Tetragonal TiNbS from first principles

TiNbS was modelled from TiNbSe (P4/nmm; itself a constructed crystal) by replacing Se by S.

How was it computed?
The geometry is from r2SCAN+D3(BJ) (VASP, 450 eV cutoff) under symmetry constraints. Single-point runs followed with the hybrid HSE06+D3(BJ) (VASP), RPA@r2SCAN (VASP) and all-electron LDA (FLEUR).

Computing times, on virtual CPUs of a shared Intel Xeon server
Method | k-points | One run
r2SCAN+D3(BJ) (VASP) | 12×12×4 | not given
r2SCAN+D3(BJ) (GPAW) | 12×12×4 | 2.8 min on 8 CPUs
LDA (FLEUR) | 12×12×4 | not given
TPSS (VASP) | 12×12×4 | not given
HSE06+D3(BJ) (VASP) | 10×10×4 | not given
RPA@r2SCAN (VASP) | n/a | not given
One run is the wall time to compute the 6-atom cell from scratch, at fixed geometry with those k-points, plus any analysis of its bands, orbitals and charges, which differs between methods. HSE06+D3(BJ) (VASP) takes its exact exchange from every second k-point along each axis. The RPA's time for a cell covers about twenty starts of its program, on the primitive cell and several k-meshes, which count as one run.

The formation energy's elemental references include the S8 molecule. The RPA's numerical error is about 5 meV per atom in a crystal with a clear gap and 15 in one without, or at times three times that, so it doesn't resolve smaller differences. HSE06+D3(BJ) tends to make a metal's bands too wide and its moments too large, so a GGA is often nearer to measurement. The density of states is a broadened average over interpolated bands, and can be 20% or more from the value at the Fermi level itself.

Where are the atoms?
The crystal is tetragonal, P4/nmm (No. 129, origin choice 1), with a = 3.303 Å, c = 8.986 Å. Its sites are Ti 2c (1/2, 0, 0.280); S 2c (0, 1/2, 0.371); Nb 2c (0, 1/2, 0.083).

What does the calculation predict?
Formation energy (eV/atom): r2SCAN+D3(BJ) gives −1.088, RPA@r2SCAN gives −1.029
Volume per atom (Å³): r2SCAN+D3(BJ) gives 16.34
Density of states at E_F (states/eV per atom): r2SCAN+D3(BJ) gives 0.54, HSE06+D3(BJ) gives 0.35, LDA gives 0.61

It has no band gap in r2SCAN+D3(BJ), and the states at the Fermi level are mainly Ti d and Nb d. It has none in HSE06+D3(BJ) either. The tight-binding model GFN1-xTB disagrees on the density of states at E_F, giving 1.93 states/eV per atom.